Relaxed structures from a DFT study of Bi on S's site in free-standing monolayer 1T-SnS2

They can include metastable forms and reference structures, such as a clean host or a free molecule. Learned potentials proposed many of the starting structures, and made any amorphous part.

A slab (BiS71Sn36, charge +2, net moment 1 μB), relaxed in r2SCAN+rVV10:
108
Lattice="21.931 0 0 -10.9655 18.9928 0 0 0 19" pbc="T T F"
S 3.732 4.32 7.418
S 1.753 1.071 7.485
S 5.495 1.057 7.528
S 5.603 7.494 7.51
S 10.936 16.754 7.502
S 9.16 1.054 7.646
S 7.359 4.247 7.572
S 9.187 7.408 7.637
S 12.797 13.683 7.633
S -7.326 16.867 7.571
S -3.644 16.87 7.641
S 12.812 1.053 7.724
S 20.094 1.122 7.731
S 10.997 4.226 7.676
S 14.646 4.218 7.743
S -0.09 4.253 7.67
S 12.812 7.387 7.697
S 16.444 7.381 7.73
S -3.647 10.546 7.73
S 3.634 10.54 7.728
S 14.629 10.544 7.692
S 7.324 10.586 7.679
S 10.978 10.552 7.67
S -5.479 13.707 7.67
S -1.816 13.699 7.719
S 1.824 13.706 7.746
S 5.474 13.72 7.738
S 9.12 13.703 7.675
S 0.012 16.874 7.713
S 3.656 16.886 7.749
S 7.303 16.904 7.732
S 16.46 1.068 7.771
S 18.328 4.189 7.833
S 1.769 7.289 7.78
S -1.84 7.382 7.768
S 0.002 10.518 7.762
Sn 1.94 3.254 8.706
Sn 10.929 18.806 8.82
Sn 3.848 6.464 8.852
Sn 5.544 3.163 8.967
Sn 12.804 15.788 9.045
Sn -7.298 18.986 8.967
Sn 9.165 3.162 9.1
Sn 7.374 6.349 9.053
Sn 10.983 6.336 9.145
Sn 9.158 9.509 9.134
Sn 5.516 9.553 9.138
Sn -7.307 12.66 9.137
Sn 10.968 12.652 9.13
Sn -5.474 15.826 9.095
Sn 9.108 15.786 9.132
Sn -3.641 18.986 9.073
Sn 18.251 0.002 9.233
Sn 12.796 3.164 9.183
Sn 14.603 6.336 9.199
Sn 18.211 6.361 9.228
Sn -5.495 9.516 9.188
Sn -1.846 9.506 9.231
Sn 1.821 9.5 9.231
Sn 12.798 9.5 9.161
Sn -3.657 12.667 9.176
Sn -0.002 12.661 9.216
Sn 3.646 12.668 9.209
Sn 7.313 12.668 9.18
Sn -1.823 15.824 9.163
Sn 1.822 15.826 9.211
Sn 5.466 15.825 9.211
Sn 0.004 18.989 9.165
Sn 3.646 18.99 9.223
Sn -1.819 3.164 9.343
Sn 16.432 3.171 9.253
Sn -0.109 6.313 9.272
S 3.569 2.158 10.339
S 5.396 5.274 10.428
S -9.206 18.053 10.421
S 7.262 2.129 10.518
S -5.533 17.985 10.509
S 10.934 2.115 10.621
S 9.098 5.27 10.572
S 12.762 5.278 10.647
S 3.692 8.344 10.562
S 7.304 8.415 10.565
S 10.954 8.445 10.614
S 14.606 8.458 10.65
S -5.502 11.644 10.639
S 9.149 11.61 10.619
S 12.789 11.633 10.61
S -7.332 14.831 10.565
S -3.68 14.801 10.613
S 10.984 14.814 10.559
S -1.864 17.957 10.601
S 9.246 17.993 10.56
S 14.597 2.107 10.689
S 18.25 2.076 10.745
S 1.562 4.864 10.701
S 16.409 5.289 10.699
S 0.023 8.409 10.702
S -3.689 8.479 10.685
S -1.833 11.615 10.677
S 1.837 11.593 10.689
S 5.491 11.596 10.655
S -0.015 14.778 10.666
S 3.652 14.766 10.682
S 7.331 14.782 10.655
S 1.808 17.94 10.67
S 5.488 17.923 10.693
S -1.936 5.379 10.767
Bi 0.192 2.803 11.582

A slab (BiS71Sn36, net moment 1 μB), relaxed in r2SCAN+rVV10:
108
Lattice="21.931 0 0 -10.9655 18.9928 0 0 0 19" pbc="T T F"
S 3.699 4.246 7.638
S 1.809 1.024 7.72
S 5.476 1.051 7.7
S 9.146 1.057 7.703
S 12.809 1.054 7.742
S -0.035 4.228 7.706
S 7.322 4.221 7.689
S 10.978 4.216 7.714
S -1.842 7.386 7.696
S 1.823 7.385 7.692
S 5.491 7.397 7.684
S 9.143 7.388 7.698
S 12.797 7.377 7.708
S 16.446 7.369 7.713
S 14.613 10.547 7.681
S -3.656 10.554 7.669
S 0.003 10.557 7.677
S 3.662 10.56 7.697
S 7.314 10.564 7.71
S 10.961 10.559 7.708
S -5.483 13.718 7.672
S -1.82 13.724 7.675
S 1.839 13.728 7.702
S 5.489 13.732 7.738
S 12.778 13.724 7.715
S -7.319 16.873 7.703
S -3.651 16.885 7.683
S 0.013 16.89 7.705
S 16.466 1.055 7.813
S 14.642 4.208 7.758
S 18.312 4.187 7.833
S 9.138 13.741 7.757
S 3.67 16.892 7.754
S 7.319 16.897 7.811
S 10.955 16.933 7.841
S 20.094 1.046 7.863
Sn 1.882 3.203 9.005
Sn 5.505 3.16 9.147
Sn 3.665 6.356 9.142
Sn -5.485 9.505 9.145
Sn -1.83 9.504 9.142
Sn 1.826 9.507 9.149
Sn -7.304 12.655 9.147
Sn -3.653 12.664 9.132
Sn 0.002 12.667 9.147
Sn -5.479 15.823 9.148
Sn -1.824 15.828 9.15
Sn 10.969 -0.001 9.182
Sn 14.622 -0.001 9.239
Sn 9.145 3.164 9.169
Sn 12.792 3.164 9.204
Sn -0.018 6.343 9.166
Sn 7.316 6.334 9.155
Sn 10.967 6.331 9.172
Sn 14.619 6.331 9.196
Sn -3.665 6.354 9.208
Sn 5.485 9.504 9.163
Sn 9.139 9.497 9.17
Sn 12.792 9.495 9.162
Sn 3.656 12.667 9.177
Sn 7.308 12.661 9.2
Sn 10.964 12.659 9.196
Sn -9.123 15.805 9.214
Sn 1.83 15.83 9.185
Sn 5.483 15.828 9.237
Sn -7.314 18.974 9.177
Sn -3.65 18.987 9.158
Sn 18.282 0.003 9.316
Sn -1.821 3.178 9.345
Sn 16.439 3.16 9.276
Sn 9.127 15.819 9.278
Sn -10.956 18.985 9.361
S 3.633 2.131 10.604
S 7.306 2.111 10.629
S 1.834 5.253 10.597
S 5.471 5.272 10.605
S 9.129 5.277 10.63
S 3.652 8.44 10.622
S 7.305 8.434 10.627
S 10.964 8.44 10.633
S -3.668 8.492 10.627
S 0.009 8.461 10.615
S 14.62 8.457 10.63
S -5.475 11.609 10.606
S -1.828 11.614 10.605
S 1.822 11.607 10.623
S 5.471 11.589 10.647
S 12.806 11.597 10.631
S -7.273 14.732 10.631
S -3.649 14.768 10.608
S -0.009 14.767 10.626
S -5.462 17.936 10.623
S -1.83 17.933 10.629
S 10.947 2.11 10.652
S 14.576 2.115 10.707
S 12.779 5.284 10.656
S 16.435 5.306 10.69
S -1.849 5.419 10.701
S 9.137 11.588 10.654
S 7.289 14.727 10.706
S 10.983 14.742 10.693
S 3.638 14.758 10.665
S -9.023 17.842 10.711
S 1.807 17.93 10.668
S 5.452 17.92 10.726
S 18.192 2.102 10.797
S 9.079 17.86 10.802
Bi 0.03 2.129 11.362

A slab (BiS71Sn36, net moment 1 μB), relaxed in r2SCAN+rVV10:
108
Lattice="21.931 0 0 -10.9655 18.9928 0 0 0 19" pbc="T T F"
S 2.07 1.042 7.695
S 19.813 1.036 7.759
S 5.521 1.059 8.037
S 10.963 16.741 8.011
S 9.143 1.055 8.058
S 12.772 1.051 8.075
S 16.376 1.068 8.086
S 7.321 4.24 8.078
S 10.968 4.234 8.086
S 14.633 4.231 8.127
S -0.035 4.293 8.075
S 3.695 4.256 8.067
S 1.831 7.394 8.148
S 5.485 7.401 8.133
S 9.139 7.404 8.117
S 12.801 7.394 8.126
S -3.652 10.531 8.135
S -0.002 10.535 8.135
S 3.661 10.55 8.147
S 14.624 10.543 8.135
S 10.965 10.564 8.137
S -5.478 13.696 8.113
S -1.826 13.691 8.104
S 1.83 13.695 8.118
S 12.789 13.722 8.144
S -7.304 16.837 8.089
S -3.647 16.856 8.066
S -0.002 16.865 8.078
S 3.641 16.863 8.1
S 7.299 16.857 8.147
S -1.841 7.372 8.172
S 16.47 7.355 8.166
S 7.312 10.567 8.151
S 5.482 13.71 8.151
S 9.134 13.73 8.159
S 18.354 4.162 8.281
Sn -0.023 0.136 8.521
Sn 1.849 3.216 9.412
Sn 18.194 0.031 9.529
Sn 5.508 3.164 9.529
Sn 9.14 3.166 9.539
Sn -1.822 15.814 9.544
Sn -7.262 18.981 9.483
Sn -3.632 18.983 9.517
Sn -0.008 18.987 9.535
Sn 12.775 3.163 9.555
Sn 16.418 3.16 9.627
Sn -0.004 6.313 9.62
Sn 3.656 6.347 9.603
Sn 7.314 6.336 9.577
Sn 10.966 6.336 9.574
Sn 14.621 6.328 9.61
Sn -5.475 9.479 9.607
Sn -1.825 9.478 9.616
Sn 1.826 9.489 9.61
Sn 5.485 9.501 9.615
Sn 9.14 9.501 9.603
Sn 12.794 9.496 9.598
Sn -7.296 12.649 9.595
Sn -3.647 12.643 9.582
Sn -0.001 12.646 9.583
Sn 3.647 12.654 9.608
Sn 7.303 12.666 9.628
Sn 10.967 12.663 9.607
Sn -9.1 15.827 9.611
Sn -5.453 15.81 9.563
Sn 1.816 15.817 9.561
Sn 5.448 15.821 9.606
Sn 9.111 15.836 9.62
Sn 3.615 18.989 9.559
Sn -3.641 6.304 9.678
Sn -1.767 3.109 9.81
S 3.675 2.055 10.957
S 7.312 2.107 10.994
S 10.937 2.103 11.008
S 14.54 2.104 11.038
S 5.489 5.252 11.03
S 9.136 5.269 11.026
S 12.771 5.271 11.042
S -3.64 14.767 11.032
S -0.008 14.769 11.03
S -5.446 17.945 10.98
S -1.825 17.934 11
S 1.797 17.931 11.02
S 5.432 17.931 11.026
S 18.071 1.997 11.122
S 1.845 5.258 11.05
S 16.415 5.269 11.107
S 0.013 8.44 11.079
S 3.67 8.44 11.081
S 7.318 8.437 11.065
S 10.964 8.442 11.057
S 14.61 8.447 11.07
S -3.667 8.451 11.095
S -5.476 11.604 11.061
S -1.826 11.605 11.06
S 1.823 11.605 11.069
S 5.481 11.611 11.087
S 9.147 11.618 11.079
S 12.792 11.619 11.066
S -7.285 14.759 11.054
S 3.628 14.765 11.062
S 7.306 14.785 11.091
S 10.968 14.831 11.054
S -8.901 17.88 11.118
S -1.805 5.349 11.173
S 8.928 17.94 11.177
Bi -0.046 0.681 11.305

A slab (BiS71Sn36, charge +1), relaxed in r2SCAN+rVV10:
108
Lattice="21.931 0 0 -10.9655 18.9928 0 0 0 19" pbc="T T F"
S 1.976 1.087 7.611
S 3.852 4.348 7.738
S 19.779 1.045 7.817
S 5.49 1.06 7.927
S 9.146 1.06 8.013
S -0.033 4.206 7.974
S 7.387 4.251 7.951
S 1.82 7.407 8.006
S 5.529 7.449 7.997
S 9.175 7.412 8.046
S -5.481 13.696 8.048
S -7.332 16.842 8.006
S 10.95 16.768 7.982
S -3.66 16.861 8.006
S 12.777 1.054 8.086
S 16.373 1.071 8.129
S 11 4.23 8.06
S 14.654 4.22 8.148
S -1.854 7.351 8.104
S 12.823 7.382 8.104
S -3.654 10.523 8.085
S -0.014 10.546 8.063
S 14.632 10.527 8.089
S 3.665 10.568 8.069
S 7.33 10.583 8.084
S 10.979 10.555 8.084
S -1.832 13.7 8.058
S 1.825 13.712 8.082
S 5.481 13.724 8.119
S 9.135 13.731 8.109
S 12.784 13.71 8.074
S -0.004 16.875 8.057
S 3.64 16.877 8.108
S 16.478 7.334 8.155
S 7.292 16.869 8.156
S 18.388 4.131 8.33
Sn -0.07 0.145 8.559
Sn 2.008 3.343 8.951
Sn 5.548 3.195 9.328
Sn 3.689 6.409 9.411
Sn -7.279 18.969 9.374
Sn -3.635 18.985 9.442
Sn 9.152 3.173 9.483
Sn -0.002 6.317 9.504
Sn 10.98 6.337 9.54
Sn 7.338 6.353 9.463
Sn 1.826 9.506 9.509
Sn 5.498 9.522 9.528
Sn 9.15 9.502 9.544
Sn -7.292 12.638 9.532
Sn -3.648 12.642 9.53
Sn -0.005 12.653 9.535
Sn -9.116 15.794 9.538
Sn -5.461 15.808 9.491
Sn -1.828 15.817 9.505
Sn 1.808 15.818 9.549
Sn -0.014 18.987 9.521
Sn 18.172 0.02 9.568
Sn 12.779 3.164 9.566
Sn 14.629 6.325 9.615
Sn -5.468 9.475 9.571
Sn -1.82 9.478 9.553
Sn 12.803 9.49 9.562
Sn 10.967 12.647 9.552
Sn 3.642 12.659 9.561
Sn 7.303 12.662 9.581
Sn 5.439 15.813 9.604
Sn 9.102 15.806 9.59
Sn 3.603 18.986 9.588
Sn 16.417 3.158 9.669
Sn -3.635 6.3 9.67
Sn -1.78 3.08 9.92
S 3.401 2.144 10.675
S 1.89 5.162 10.783
S 5.456 5.238 10.85
S 7.231 2.125 10.891
S -5.481 17.986 10.894
S 10.901 2.106 10.992
S 9.11 5.272 10.959
S 12.764 5.275 11.039
S 0.045 8.422 10.983
S 3.668 8.418 10.962
S 7.307 8.423 10.98
S 10.96 8.443 11.016
S 14.62 8.456 11.05
S -5.473 11.611 11.011
S -1.823 11.6 11.007
S 1.822 11.59 11.006
S 5.477 11.596 11.031
S 9.147 11.609 11.028
S 12.799 11.623 11.015
S -7.284 14.765 10.979
S -3.66 14.782 10.977
S -0.025 14.766 11
S 3.619 14.75 11.046
S 10.974 14.815 11.006
S -1.86 17.944 10.959
S 1.775 17.924 11.025
S 14.531 2.099 11.07
S 16.431 5.276 11.124
S -1.746 5.389 11.14
S -3.641 8.46 11.056
S 7.305 14.763 11.069
S -8.876 17.842 11.071
S 5.427 17.912 11.054
S 18.077 1.985 11.176
S 8.937 17.883 11.207
Bi -0.017 0.51 11.389

A slab (BiS71Sn36, charge +1), relaxed in r2SCAN+rVV10:
108
Lattice="21.931 0 0 -10.9655 18.9928 0 0 0 19" pbc="T T F"
S 3.756 4.313 7.526
S 1.806 1 7.611
S 5.522 1.028 7.629
S 5.597 7.491 7.639
S 9.168 1.042 7.722
S 7.348 4.243 7.681
S 9.166 7.42 7.742
S -5.47 13.696 7.746
S -7.311 16.848 7.704
S -3.623 16.841 7.718
S 12.805 1.038 7.799
S -0.126 4.194 7.752
S 10.971 4.228 7.752
S 14.609 4.218 7.806
S -1.836 7.358 7.846
S 12.784 7.403 7.768
S 16.418 7.391 7.785
S -3.637 10.53 7.792
S 7.322 10.611 7.814
S 10.959 10.591 7.788
S 14.608 10.567 7.764
S -1.795 13.669 7.793
S 1.841 13.679 7.85
S 12.771 13.744 7.786
S 0.029 16.849 7.789
S 16.446 1.048 7.885
S 20.063 1.073 7.933
S 18.263 4.196 7.901
S 1.767 7.234 7.922
S 0.02 10.482 7.862
S 3.633 10.517 7.859
S 5.484 13.721 7.882
S 9.138 13.783 7.868
S 3.672 16.865 7.862
S 7.32 16.907 7.931
S 10.944 16.976 7.898
Sn 1.947 3.189 8.746
Sn 3.853 6.436 8.981
Sn 5.543 3.124 9.078
Sn -7.272 18.958 9.106
Sn -3.625 18.962 9.15
Sn 9.155 3.151 9.187
Sn 12.769 3.16 9.25
Sn 7.366 6.341 9.168
Sn 10.967 6.342 9.226
Sn 9.153 9.525 9.248
Sn 12.784 9.519 9.24
Sn 16.424 9.522 9.241
Sn -3.651 12.645 9.24
Sn -7.311 12.679 9.225
Sn -5.463 15.81 9.186
Sn -1.812 15.801 9.231
Sn 0.008 18.974 9.236
Sn 16.379 3.167 9.333
Sn 14.579 6.343 9.257
Sn 18.184 6.363 9.291
Sn -1.847 9.465 9.307
Sn 5.518 9.552 9.269
Sn 0.005 12.632 9.305
Sn 3.652 12.654 9.334
Sn 7.33 12.701 9.329
Sn 10.968 12.692 9.285
Sn -9.128 15.843 9.252
Sn 1.831 15.811 9.302
Sn 3.643 18.986 9.317
Sn 18.258 0.017 9.407
Sn 0.043 0.096 9.371
Sn 19.995 3.162 9.441
Sn -0.139 6.217 9.375
Sn 1.814 9.456 9.359
Sn 5.48 15.832 9.364
Sn 9.155 15.876 9.381
S 3.622 2.13 10.444
S 5.4 5.251 10.547
S 7.288 2.11 10.612
S -5.459 17.954 10.611
S 10.924 2.107 10.694
S 9.1 5.265 10.667
S 12.741 5.283 10.713
S 3.693 8.325 10.688
S 7.307 8.409 10.682
S 10.952 8.445 10.704
S -3.722 8.485 10.744
S 14.592 8.464 10.708
S -5.497 11.628 10.702
S -1.832 11.581 10.749
S 12.801 11.625 10.714
S -7.28 14.786 10.683
S -3.652 14.769 10.685
S -0.012 14.757 10.745
S -9.015 17.945 10.694
S -1.84 17.935 10.673
S 14.537 2.119 10.77
S 1.445 4.604 10.796
S 16.36 5.306 10.761
S -2.021 5.403 10.842
S 0.009 8.348 10.797
S 1.828 11.569 10.798
S 5.49 11.591 10.786
S 9.149 11.605 10.756
S 3.638 14.755 10.801
S 7.321 14.785 10.829
S 11.004 14.798 10.775
S 1.798 17.931 10.753
S 5.446 17.933 10.83
S 18.12 2.115 10.878
S 9.16 18.012 10.881
Bi 0.035 2.41 11.474

A slab (BiS71Sn36, charge +1), relaxed in HSE06:
108
Lattice="21.9573 0 0 -10.9787 19.0156 0 0 0 19" pbc="T T F"
S 1.965 1.087 7.622
S 3.876 4.361 7.738
S 19.791 1.012 7.791
S 5.489 1.067 7.949
S 9.148 1.064 8.029
S -0.007 4.232 7.97
S 7.404 4.26 7.96
S 1.833 7.427 8.006
S 9.189 7.419 8.049
S 5.54 7.459 8.001
S 10.964 16.795 7.986
S -7.347 16.877 8.024
S -3.673 16.891 8.023
S 12.787 1.058 8.089
S 16.389 1.075 8.124
S 11.014 4.236 8.069
S -1.854 7.365 8.106
S 12.842 7.389 8.107
S -3.658 10.542 8.085
S 14.652 10.543 8.088
S -0.015 10.565 8.059
S 3.671 10.583 8.062
S 7.34 10.592 8.076
S 10.995 10.563 8.077
S -5.49 13.722 8.054
S -1.84 13.725 8.06
S 1.822 13.732 8.073
S 5.485 13.739 8.104
S 9.146 13.742 8.093
S 12.803 13.728 8.07
S -0.014 16.901 8.06
S 3.638 16.899 8.098
S 7.296 16.884 8.147
S 14.675 4.225 8.155
S 16.501 7.344 8.16
S 18.412 4.134 8.346
Sn -0.086 0.152 8.544
Sn 2.024 3.367 8.928
Sn 5.563 3.209 9.319
Sn 3.697 6.431 9.405
Sn -7.3 19.003 9.38
Sn -3.645 19.013 9.45
Sn 18.193 0.019 9.542
Sn 9.167 3.18 9.48
Sn 0.006 6.332 9.486
Sn 10.998 6.346 9.53
Sn 7.351 6.365 9.455
Sn -1.82 9.493 9.537
Sn 1.829 9.525 9.49
Sn 5.506 9.539 9.51
Sn 9.163 9.514 9.525
Sn 12.822 9.501 9.545
Sn -7.3 12.654 9.517
Sn -3.653 12.661 9.517
Sn -0.007 12.672 9.515
Sn 3.645 12.678 9.533
Sn 10.98 12.658 9.523
Sn -5.471 15.831 9.491
Sn -1.833 15.84 9.498
Sn 1.807 15.839 9.526
Sn 12.825 15.808 9.523
Sn -0.016 19.013 9.513
Sn 12.797 3.169 9.557
Sn 14.652 6.334 9.605
Sn -5.472 9.489 9.557
Sn 7.31 12.676 9.552
Sn 5.442 15.83 9.574
Sn 9.108 15.815 9.559
Sn 3.608 19.009 9.567
Sn 16.439 3.161 9.663
Sn -3.635 6.313 9.663
Sn -1.789 3.095 9.939
S 3.387 2.158 10.649
S 1.906 5.188 10.755
S 5.465 5.249 10.826
S 7.239 2.135 10.875
S 9.124 5.284 10.937
S 0.05 8.442 10.95
S 3.678 8.443 10.934
S -5.499 18.012 10.881
S -1.863 17.967 10.941
S 10.917 2.111 10.971
S 14.546 2.097 11.042
S 12.782 5.284 11.015
S 7.319 8.44 10.95
S -3.645 8.48 11.028
S 10.976 8.458 10.985
S 14.64 8.47 11.02
S -5.481 11.629 10.981
S -1.824 11.62 10.974
S 1.826 11.612 10.968
S 5.485 11.615 10.991
S 9.158 11.625 10.987
S 12.812 11.638 10.979
S -7.299 14.784 10.954
S -3.665 14.801 10.955
S -0.023 14.786 10.967
S 3.623 14.769 11.003
S 7.311 14.773 11.023
S 10.98 14.823 10.965
S 1.779 17.944 10.992
S 5.434 17.926 11.011
S 16.453 5.284 11.1
S -1.745 5.421 11.12
S -8.9 17.849 11.067
S 18.083 1.968 11.157
S 8.943 17.877 11.176
Bi -0.012 0.438 11.378

A slab (BiS71Sn36, charge +1), relaxed in HSE06:
108
Lattice="21.9573 0 0 -10.9787 19.0156 0 0 0 19" pbc="T T F"
S 3.763 4.317 7.511
S 5.526 1.026 7.638
S 5.624 7.515 7.612
S 1.787 1.009 7.658
S 9.179 1.043 7.726
S -0.134 4.204 7.747
S 7.359 4.25 7.676
S 9.187 7.437 7.742
S -7.327 16.879 7.736
S -3.63 16.861 7.73
S 12.819 1.039 7.809
S 10.987 4.236 7.757
S 14.624 4.224 7.815
S -1.844 7.371 7.844
S 12.802 7.418 7.779
S 16.436 7.404 7.793
S -3.645 10.549 7.799
S 7.34 10.636 7.822
S 10.977 10.615 7.808
S 14.624 10.588 7.782
S -5.481 13.72 7.764
S -1.798 13.687 7.803
S 12.785 13.773 7.82
S 0.029 16.869 7.799
S 16.462 1.046 7.899
S 18.279 4.2 7.906
S 1.773 7.232 7.923
S 0.023 10.494 7.864
S 3.642 10.537 7.856
S 1.844 13.697 7.859
S 5.494 13.743 7.898
S 9.155 13.808 7.898
S 3.676 16.885 7.879
S 20.086 1.06 7.959
S 7.33 16.925 7.958
S 10.958 17.011 7.951
Sn 1.954 3.21 8.721
Sn 3.88 6.462 8.929
Sn 5.553 3.128 9.061
Sn 7.383 6.353 9.142
Sn -7.28 18.991 9.123
Sn -3.629 18.988 9.14
Sn 9.168 3.157 9.172
Sn 12.783 3.165 9.242
Sn 10.983 6.353 9.217
Sn 9.168 9.542 9.243
Sn 12.801 9.535 9.243
Sn 16.445 9.538 9.236
Sn 5.53 9.576 9.25
Sn -7.319 12.7 9.234
Sn -3.655 12.664 9.235
Sn -5.47 15.835 9.19
Sn -1.814 15.822 9.225
Sn 0.006 18.999 9.228
Sn 16.393 3.17 9.327
Sn 14.596 6.353 9.252
Sn 18.203 6.373 9.28
Sn -1.848 9.477 9.292
Sn 1.821 9.467 9.34
Sn 0.006 12.647 9.295
Sn 3.658 12.671 9.326
Sn 7.341 12.723 9.333
Sn 10.983 12.714 9.301
Sn 1.832 15.831 9.3
Sn -9.139 15.871 9.28
Sn 3.643 19.01 9.315
Sn 18.272 0.016 9.413
Sn 0.034 0.102 9.428
Sn 20.009 3.16 9.421
Sn -0.153 6.216 9.353
Sn 5.485 15.852 9.37
Sn 9.164 15.899 9.405
S 3.643 2.145 10.421
S 5.403 5.272 10.496
S 7.302 2.122 10.582
S 9.11 5.277 10.634
S 3.711 8.341 10.64
S 7.314 8.419 10.646
S -5.456 17.981 10.599
S -1.842 17.961 10.65
S 10.935 2.115 10.669
S 12.755 5.292 10.69
S 16.379 5.315 10.736
S -3.722 8.497 10.718
S 10.965 8.457 10.684
S 14.613 8.476 10.69
S -5.498 11.644 10.686
S -1.83 11.592 10.722
S 9.159 11.618 10.746
S 12.82 11.64 10.707
S -7.281 14.807 10.68
S -3.652 14.788 10.667
S -0.012 14.773 10.724
S -9.013 17.972 10.708
S 1.795 17.955 10.734
S 14.549 2.124 10.75
S 1.407 4.549 10.775
S -2.026 5.417 10.815
S 0.016 8.347 10.758
S 1.831 11.578 10.769
S 5.496 11.606 10.763
S 3.638 14.77 10.785
S 7.323 14.8 10.825
S 11.016 14.817 10.783
S 5.444 17.957 10.818
S 18.132 2.121 10.859
S 9.149 18.026 10.89
Bi -0.025 2.421 11.489

A slab (BiS71Sn36, net moment 1 μB), relaxed in HSE06:
108
Lattice="21.9573 0 0 -10.9787 19.0156 0 0 0 19" pbc="T T F"
S 3.731 4.266 7.622
S 1.803 1.023 7.736
S 5.479 1.054 7.712
S 9.153 1.059 7.714
S 12.819 1.057 7.75
S -0.04 4.223 7.728
S 7.339 4.229 7.7
S 10.993 4.226 7.73
S -1.846 7.393 7.721
S 1.823 7.39 7.707
S 5.503 7.411 7.697
S 9.159 7.4 7.718
S 12.816 7.39 7.736
S 16.469 7.377 7.745
S -3.662 10.564 7.698
S -0.002 10.566 7.697
S 3.664 10.567 7.711
S 7.327 10.576 7.729
S 10.978 10.573 7.737
S 14.632 10.561 7.715
S -5.492 13.733 7.699
S -1.828 13.736 7.695
S 1.836 13.739 7.713
S 5.495 13.743 7.749
S 12.793 13.744 7.747
S -7.331 16.892 7.726
S -3.661 16.901 7.7
S 0.007 16.907 7.714
S 16.481 1.056 7.826
S 14.662 4.216 7.779
S 9.153 13.759 7.78
S 3.67 16.909 7.759
S 7.326 16.913 7.826
S 20.112 1.045 7.894
S 18.343 4.186 7.87
S 10.967 16.962 7.876
Sn 1.915 3.22 8.95
Sn 5.521 3.166 9.138
Sn 3.673 6.369 9.134
Sn 1.826 9.516 9.149
Sn -3.659 12.678 9.144
Sn 0 12.68 9.148
Sn -1.828 15.846 9.149
Sn 9.158 3.168 9.167
Sn 12.806 3.167 9.202
Sn -0.019 6.343 9.169
Sn 7.328 6.344 9.154
Sn 10.982 6.34 9.179
Sn 14.637 6.338 9.209
Sn -3.668 6.359 9.224
Sn -5.49 9.515 9.163
Sn -1.832 9.513 9.153
Sn 5.493 9.517 9.164
Sn 9.152 9.509 9.179
Sn 12.808 9.507 9.179
Sn -7.313 12.672 9.164
Sn 3.658 12.68 9.172
Sn 7.315 12.676 9.201
Sn 10.978 12.675 9.21
Sn -9.136 15.828 9.229
Sn -5.487 15.842 9.156
Sn 1.83 15.847 9.176
Sn 5.485 15.845 9.229
Sn -7.327 18.998 9.176
Sn -3.655 19.009 9.152
Sn 0.001 19.013 9.173
Sn 3.656 19.013 9.229
Sn 16.456 3.161 9.283
Sn 9.134 15.838 9.286
Sn 7.316 19.013 9.318
Sn 21.955 -0.001 9.388
Sn -1.828 3.168 9.379
S 3.622 2.148 10.565
S 7.314 2.113 10.608
S 10.957 2.11 10.632
S 1.841 5.237 10.562
S 5.479 5.277 10.582
S 9.138 5.282 10.616
S 12.792 5.287 10.646
S 3.657 8.447 10.605
S 7.313 8.443 10.615
S 10.975 8.449 10.629
S -3.67 8.501 10.626
S 0.014 8.466 10.603
S 14.638 8.465 10.63
S -5.482 11.624 10.606
S -1.828 11.627 10.597
S 1.824 11.619 10.606
S 5.475 11.603 10.63
S 9.144 11.603 10.646
S 12.82 11.612 10.631
S -7.281 14.754 10.629
S -3.653 14.789 10.598
S -0.009 14.785 10.607
S 3.638 14.774 10.642
S 1.806 17.949 10.642
S -5.47 17.965 10.608
S -1.834 17.955 10.608
S 14.586 2.112 10.689
S 16.453 5.308 10.686
S -1.846 5.429 10.699
S 7.29 14.742 10.689
S 10.993 14.761 10.689
S -9.028 17.869 10.707
S 5.448 17.935 10.705
S 18.197 2.094 10.792
S 9.076 17.876 10.796
Bi 0.042 2.137 11.378
